Relaxed structures from a DFT study of CH3CH2CH adsorbed on Si-terminated C49-TiSi2(021) (axes a < c < b)

They can include metastable forms and reference structures, such as a clean host or a free molecule. Learned potentials proposed many of the starting structures, and made any amorphous part.

A slab (C3H6Si60Ti30), relaxed in rev-vdW-DF2 with the first 50 atoms held:
99
Lattice="11.7086 0 0 -1.6479 11.592 0 0 0 25" pbc="T T F"
Si 1.822 2.099 6
Si 10.859 4.418 6
Si 8.188 6.736 6
Si 5.517 9.055 6
Si 2.845 11.373 6
Si 8.806 2.053 6.371
Si 6.135 4.371 6.371
Si 3.464 6.689 6.371
Si 0.793 9.008 6.371
Si 9.83 11.326 6.371
Ti 7.108 0.096 7.026
Ti 4.437 2.414 7.026
Ti 1.766 4.732 7.026
Ti -0.906 7.051 7.026
Ti 8.132 9.369 7.026
Ti 11.299 2.226 7.299
Ti 8.627 4.544 7.299
Ti 5.956 6.863 7.299
Ti 3.285 9.181 7.299
Ti 0.614 11.499 7.299
Si 9.6 0.269 7.954
Si 6.929 2.587 7.954
Si 4.258 4.906 7.954
Si 1.586 7.224 7.954
Si -1.085 9.543 7.954
Si 4.876 0.222 8.325
Si 2.205 2.541 8.325
Si -0.466 4.859 8.325
Si 8.571 7.177 8.325
Si 5.9 9.496 8.325
Si 0.732 0.844 9.162
Si 9.77 3.162 9.162
Si 7.098 5.481 9.162
Si 4.427 7.799 9.162
Si 1.756 10.117 9.162
Si 7.717 0.797 9.533
Si 5.045 3.115 9.533
Si 2.374 5.434 9.533
Si -0.297 7.752 9.533
Si 8.74 10.07 9.533
Ti 3.347 1.158 10.188
Ti 0.676 3.477 10.188
Ti 9.713 5.795 10.188
Ti 7.042 8.114 10.188
Ti 4.371 10.432 10.188
Ti 10.209 0.97 10.46
Ti 7.538 3.289 10.46
Ti 4.866 5.607 10.46
Ti 2.195 7.926 10.46
Ti -0.476 10.244 10.46
Si 5.847 1.342 11.147
Si 3.173 3.658 11.135
Si 0.499 5.975 11.137
Si 9.541 8.29 11.136
Si 6.87 10.611 11.134
Si 1.141 1.324 11.505
Si 10.181 3.64 11.513
Si 7.514 5.955 11.512
Si 4.843 8.273 11.504
Si 2.141 10.562 11.485
Si 8.705 1.953 12.334
Si 6.051 4.257 12.337
Si 3.372 6.577 12.321
Si 0.691 8.89 12.334
Si 9.73 11.22 12.32
Si 3.919 1.823 12.805
Si 1.256 4.149 12.803
Si 10.291 6.461 12.82
Si 7.629 8.78 12.798
Si 4.959 11.095 12.799
Ti 11.259 2.174 13.322
Ti 8.58 4.49 13.343
Ti 5.909 6.817 13.316
Ti 3.248 9.114 13.32
Ti 0.543 11.448 13.314
Ti 3.789 4.373 13.609
Ti 1.121 6.689 13.614
Ti 10.158 9.007 13.615
Ti 7.488 11.32 13.607
Ti 6.449 2.034 13.745
Si 3.038 11.573 14.326
Si 2.102 2.461 14.361
Si -0.538 4.761 14.37
Si 8.483 7.093 14.37
Si 5.833 9.375 14.351
Si 8.915 2.152 14.644
Si 6.221 4.501 14.648
Si 3.552 6.787 14.637
Si 0.89 9.122 14.65
Si 9.911 11.428 14.637
C 5.524 1.09 15.549
H 4.784 1.838 15.887
H 5.451 11.433 16.371
C 6.321 0.538 16.725
H 6.862 1.375 17.205
H 3.301 10.546 17.322
C 3.795 11.427 17.764
H 4.653 0.507 18.136
H 4.39 11.088 18.626

A slab (C3H6Si60Ti30), relaxed in rev-vdW-DF2 with the first 50 atoms held:
99
Lattice="11.7086 0 0 -1.6479 11.592 0 0 0 25" pbc="T T F"
Si 1.822 2.099 6
Si 10.859 4.418 6
Si 8.188 6.736 6
Si 5.517 9.055 6
Si 2.845 11.373 6
Si 8.806 2.053 6.371
Si 6.135 4.371 6.371
Si 3.464 6.689 6.371
Si 0.793 9.008 6.371
Si 9.83 11.326 6.371
Ti 7.108 0.096 7.026
Ti 4.437 2.414 7.026
Ti 1.766 4.732 7.026
Ti -0.906 7.051 7.026
Ti 8.132 9.369 7.026
Ti 11.299 2.226 7.299
Ti 8.627 4.544 7.299
Ti 5.956 6.863 7.299
Ti 3.285 9.181 7.299
Ti 0.614 11.499 7.299
Si 9.6 0.269 7.954
Si 6.929 2.587 7.954
Si 4.258 4.906 7.954
Si 1.586 7.224 7.954
Si -1.085 9.543 7.954
Si 4.876 0.222 8.325
Si 2.205 2.541 8.325
Si -0.466 4.859 8.325
Si 8.571 7.177 8.325
Si 5.9 9.496 8.325
Si 0.732 0.844 9.162
Si 9.77 3.162 9.162
Si 7.098 5.481 9.162
Si 4.427 7.799 9.162
Si 1.756 10.117 9.162
Si 7.717 0.797 9.533
Si 5.045 3.115 9.533
Si 2.374 5.434 9.533
Si -0.297 7.752 9.533
Si 8.74 10.07 9.533
Ti 3.347 1.158 10.188
Ti 0.676 3.477 10.188
Ti 9.713 5.795 10.188
Ti 7.042 8.114 10.188
Ti 4.371 10.432 10.188
Ti 10.209 0.97 10.46
Ti 7.538 3.289 10.46
Ti 4.866 5.607 10.46
Ti 2.195 7.926 10.46
Ti -0.476 10.244 10.46
Si 5.847 1.337 11.133
Si 3.176 3.661 11.147
Si 0.502 5.976 11.135
Si 9.536 8.293 11.136
Si 6.87 10.608 11.136
Si 1.118 1.288 11.485
Si 10.179 3.643 11.505
Si 7.51 5.959 11.513
Si 4.843 8.273 11.512
Si 2.172 10.591 11.504
Si 8.707 1.946 12.32
Si 6.034 4.271 12.335
Si 3.38 6.575 12.337
Si 0.7 8.895 12.321
Si 9.728 11.208 12.334
Si 3.936 1.821 12.798
Si 1.248 4.141 12.805
Si 10.293 6.467 12.804
Si 7.62 8.779 12.819
Si 4.958 11.098 12.799
Ti 11.228 2.175 13.313
Ti 8.587 4.492 13.322
Ti 5.909 6.808 13.343
Ti 3.238 9.135 13.316
Ti 0.576 11.431 13.32
Ti 6.464 2.046 13.607
Ti 1.118 6.691 13.609
Ti 10.158 9.008 13.614
Ti 7.487 11.325 13.615
Ti 3.777 4.351 13.746
Si 2.014 2.299 14.323
Si 4.809 0.101 14.35
Si -0.569 4.779 14.361
Si 8.499 7.079 14.37
Si 5.812 9.411 14.37
Si 8.887 2.154 14.636
Si 6.244 4.47 14.644
Si 3.55 6.818 14.648
Si 0.881 9.104 14.637
Si 9.928 11.44 14.65
C 2.856 3.402 15.547
H 2.12 4.152 15.889
H 4.425 2.142 16.362
C 3.652 2.841 16.72
H 4.198 3.674 17.203
H 2.271 1.263 17.314
C 2.771 2.14 17.758
H 1.987 2.816 18.132
H 3.364 1.794 18.618

A slab (C3H6Si60Ti30), relaxed in rev-vdW-DF2 with the first 50 atoms held:
99
Lattice="11.7086 0 0 -1.6479 11.592 0 0 0 25" pbc="T T F"
Si 1.822 2.099 6
Si 10.859 4.418 6
Si 8.188 6.736 6
Si 5.517 9.055 6
Si 2.845 11.373 6
Si 8.806 2.053 6.371
Si 6.135 4.371 6.371
Si 3.464 6.689 6.371
Si 0.793 9.008 6.371
Si 9.83 11.326 6.371
Ti 7.108 0.096 7.026
Ti 4.437 2.414 7.026
Ti 1.766 4.732 7.026
Ti -0.906 7.051 7.026
Ti 8.132 9.369 7.026
Ti 11.299 2.226 7.299
Ti 8.627 4.544 7.299
Ti 5.956 6.863 7.299
Ti 3.285 9.181 7.299
Ti 0.614 11.499 7.299
Si 9.6 0.269 7.954
Si 6.929 2.587 7.954
Si 4.258 4.906 7.954
Si 1.586 7.224 7.954
Si -1.085 9.543 7.954
Si 4.876 0.222 8.325
Si 2.205 2.541 8.325
Si -0.466 4.859 8.325
Si 8.571 7.177 8.325
Si 5.9 9.496 8.325
Si 0.732 0.844 9.162
Si 9.77 3.162 9.162
Si 7.098 5.481 9.162
Si 4.427 7.799 9.162
Si 1.756 10.117 9.162
Si 7.717 0.797 9.533
Si 5.045 3.115 9.533
Si 2.374 5.434 9.533
Si -0.297 7.752 9.533
Si 8.74 10.07 9.533
Ti 3.347 1.158 10.188
Ti 0.676 3.477 10.188
Ti 9.713 5.795 10.188
Ti 7.042 8.114 10.188
Ti 4.371 10.432 10.188
Ti 10.209 0.97 10.46
Ti 7.538 3.289 10.46
Ti 4.866 5.607 10.46
Ti 2.195 7.926 10.46
Ti -0.476 10.244 10.46
Si 5.85 1.342 11.147
Si 3.172 3.659 11.133
Si 0.498 5.976 11.136
Si 9.54 8.29 11.136
Si 6.87 10.611 11.135
Si 1.143 1.323 11.505
Si 10.18 3.64 11.512
Si 7.513 5.955 11.513
Si 4.845 8.272 11.506
Si 2.142 10.562 11.485
Si 8.704 1.953 12.337
Si 6.049 4.255 12.332
Si 3.372 6.576 12.321
Si 0.69 8.889 12.334
Si 9.732 11.219 12.32
Si 3.92 1.835 12.799
Si 1.252 4.152 12.799
Si 10.29 6.46 12.819
Si 7.625 8.782 12.804
Si 4.948 11.093 12.805
Ti 11.26 2.173 13.317
Ti 8.578 4.489 13.342
Ti 5.909 6.815 13.322
Ti 3.243 9.104 13.315
Ti 0.551 11.452 13.32
Ti 3.787 4.37 13.608
Ti 1.12 6.687 13.615
Ti 10.159 9.005 13.613
Ti 7.491 11.322 13.609
Ti 6.448 2.034 13.75
Si 4.668 0.007 14.318
Si 2.096 2.458 14.353
Si -0.539 4.759 14.37
Si 8.483 7.091 14.37
Si 5.835 9.383 14.361
Si 8.922 2.156 14.648
Si 6.217 4.493 14.64
Si 3.551 6.784 14.637
Si 9.914 11.426 14.636
Si 0.889 9.119 14.65
C 5.644 0.972 15.56
H 6.486 0.334 15.886
H 4.236 2.39 16.415
C 4.987 1.658 16.756
H 6.539 3.143 17.151
H 4.428 0.909 17.35
C 6 2.338 17.676
H 6.751 1.617 18.035
H 5.503 2.779 18.553

A slab (C3H6Si60Ti30), relaxed in rev-vdW-DF2 with the first 50 atoms held:
99
Lattice="11.7086 0 0 -1.6479 11.592 0 0 0 25" pbc="T T F"
Si 1.822 2.099 6
Si 10.859 4.418 6
Si 8.188 6.736 6
Si 5.517 9.055 6
Si 2.845 11.373 6
Si 8.806 2.053 6.371
Si 6.135 4.371 6.371
Si 3.464 6.689 6.371
Si 0.793 9.008 6.371
Si 9.83 11.326 6.371
Ti 7.108 0.096 7.026
Ti 4.437 2.414 7.026
Ti 1.766 4.732 7.026
Ti -0.906 7.051 7.026
Ti 8.132 9.369 7.026
Ti 11.299 2.226 7.299
Ti 8.627 4.544 7.299
Ti 5.956 6.863 7.299
Ti 3.285 9.181 7.299
Ti 0.614 11.499 7.299
Si 9.6 0.269 7.954
Si 6.929 2.587 7.954
Si 4.258 4.906 7.954
Si 1.586 7.224 7.954
Si -1.085 9.543 7.954
Si 4.876 0.222 8.325
Si 2.205 2.541 8.325
Si -0.466 4.859 8.325
Si 8.571 7.177 8.325
Si 5.9 9.496 8.325
Si 0.732 0.844 9.162
Si 9.77 3.162 9.162
Si 7.098 5.481 9.162
Si 4.427 7.799 9.162
Si 1.756 10.117 9.162
Si 7.717 0.797 9.533
Si 5.045 3.115 9.533
Si 2.374 5.434 9.533
Si -0.297 7.752 9.533
Si 8.74 10.07 9.533
Ti 3.347 1.158 10.188
Ti 0.676 3.477 10.188
Ti 9.713 5.795 10.188
Ti 7.042 8.114 10.188
Ti 4.371 10.432 10.188
Ti 10.209 0.97 10.46
Ti 7.538 3.289 10.46
Ti 4.866 5.607 10.46
Ti 2.195 7.926 10.46
Ti -0.476 10.244 10.46
Si 5.844 1.339 11.135
Si 3.175 3.657 11.135
Si 0.499 5.976 11.135
Si 9.541 8.292 11.139
Si 6.867 10.611 11.136
Si 1.145 1.319 11.522
Si 10.181 3.643 11.504
Si 7.515 5.954 11.513
Si 4.835 8.275 11.508
Si 2.17 10.589 11.503
Si 8.728 1.931 12.338
Si 6.047 4.256 12.325
Si 3.361 6.586 12.324
Si 0.679 8.914 12.337
Si 9.739 11.218 12.343
Si 3.939 1.837 12.818
Si 1.264 4.164 12.809
Si 10.286 6.463 12.814
Si 7.601 8.754 12.76
Si 4.961 11.107 12.8
Ti 11.249 2.22 13.328
Ti 8.587 4.476 13.327
Ti 5.897 6.798 13.325
Ti 3.234 9.135 13.322
Ti 0.606 11.449 13.333
Ti 6.482 2.042 13.616
Ti 3.803 4.381 13.612
Ti 1.105 6.71 13.62
Ti 7.51 11.259 13.638
Ti 10.086 9.03 13.665
Si 8.457 7.043 14.329
Si 5.748 9.359 14.305
Si 4.814 0.129 14.359
Si 2.147 2.487 14.376
Si -0.545 4.775 14.357
Si 6.233 4.457 14.642
Si 3.529 6.793 14.64
Si 0.021 0.025 14.687
Si 8.93 2.11 14.658
Si 0.85 9.14 14.653
H 7.946 10.244 15.305
C 9.091 10.193 15.341
C 9.34 9.737 16.786
H 8.818 8.776 16.942
H -1.294 9.524 16.916
H 11.08 0.108 17.736
H 7.804 10.986 17.7
C 8.873 10.755 17.829
H 9.018 10.37 18.849

A slab (C3H6Si60Ti30), relaxed in rev-vdW-DF2 with the first 50 atoms held:
99
Lattice="11.7086 0 0 -1.6479 11.592 0 0 0 25" pbc="T T F"
Si 1.822 2.099 6
Si 10.859 4.418 6
Si 8.188 6.736 6
Si 5.517 9.055 6
Si 2.845 11.373 6
Si 8.806 2.053 6.371
Si 6.135 4.371 6.371
Si 3.464 6.689 6.371
Si 0.793 9.008 6.371
Si 9.83 11.326 6.371
Ti 7.108 0.096 7.026
Ti 4.437 2.414 7.026
Ti 1.766 4.732 7.026
Ti -0.906 7.051 7.026
Ti 8.132 9.369 7.026
Ti 11.299 2.226 7.299
Ti 8.627 4.544 7.299
Ti 5.956 6.863 7.299
Ti 3.285 9.181 7.299
Ti 0.614 11.499 7.299
Si 9.6 0.269 7.954
Si 6.929 2.587 7.954
Si 4.258 4.906 7.954
Si 1.586 7.224 7.954
Si -1.085 9.543 7.954
Si 4.876 0.222 8.325
Si 2.205 2.541 8.325
Si -0.466 4.859 8.325
Si 8.571 7.177 8.325
Si 5.9 9.496 8.325
Si 0.732 0.844 9.162
Si 9.77 3.162 9.162
Si 7.098 5.481 9.162
Si 4.427 7.799 9.162
Si 1.756 10.117 9.162
Si 7.717 0.797 9.533
Si 5.045 3.115 9.533
Si 2.374 5.434 9.533
Si -0.297 7.752 9.533
Si 8.74 10.07 9.533
Ti 3.347 1.158 10.188
Ti 0.676 3.477 10.188
Ti 9.713 5.795 10.188
Ti 7.042 8.114 10.188
Ti 4.371 10.432 10.188
Ti 10.209 0.97 10.46
Ti 7.538 3.289 10.46
Ti 4.866 5.607 10.46
Ti 2.195 7.926 10.46
Ti -0.476 10.244 10.46
Si 5.846 1.338 11.135
Si 3.172 3.657 11.133
Si 0.504 5.973 11.141
Si 9.537 8.295 11.136
Si 6.867 10.613 11.134
Si 1.143 1.324 11.503
Si 10.186 3.635 11.512
Si 7.505 5.957 11.507
Si 4.841 8.271 11.502
Si 2.165 10.59 11.521
Si 8.717 1.939 12.326
Si 6.033 4.268 12.325
Si 3.351 6.595 12.338
Si 0.694 8.888 12.335
Si 9.751 11.206 12.339
Si 3.934 1.845 12.809
Si 1.259 4.142 12.807
Si 10.27 6.445 12.758
Si 7.63 8.79 12.8
Si 4.962 11.111 12.817
Ti 11.259 2.159 13.326
Ti 8.569 4.483 13.326
Ti 5.904 6.817 13.322
Ti 3.276 9.131 13.33
Ti 0.564 11.494 13.326
Ti 6.473 2.064 13.612
Ti 3.778 4.39 13.62
Ti 10.176 8.949 13.647
Ti 7.504 11.317 13.615
Ti 1.053 6.702 13.677
Si -0.581 4.718 14.297
Si 8.418 7.044 14.306
Si 4.817 0.168 14.374
Si 2.126 2.458 14.359
Si 5.835 9.403 14.359
Si 8.902 2.14 14.643
Si 6.202 4.477 14.642
Si 3.522 6.822 14.655
Si 1.04 9.282 14.659
Si 9.948 11.391 14.66
H -1.059 7.838 15.294
C 0.081 7.869 15.381
C 0.338 7.61 16.88
H 0.044 5.449 16.991
H 1.428 7.538 17.042
H 10.271 6.399 17.253
C -0.353 6.371 17.443
H -0.002 8.49 17.458
H -0.202 6.312 18.532
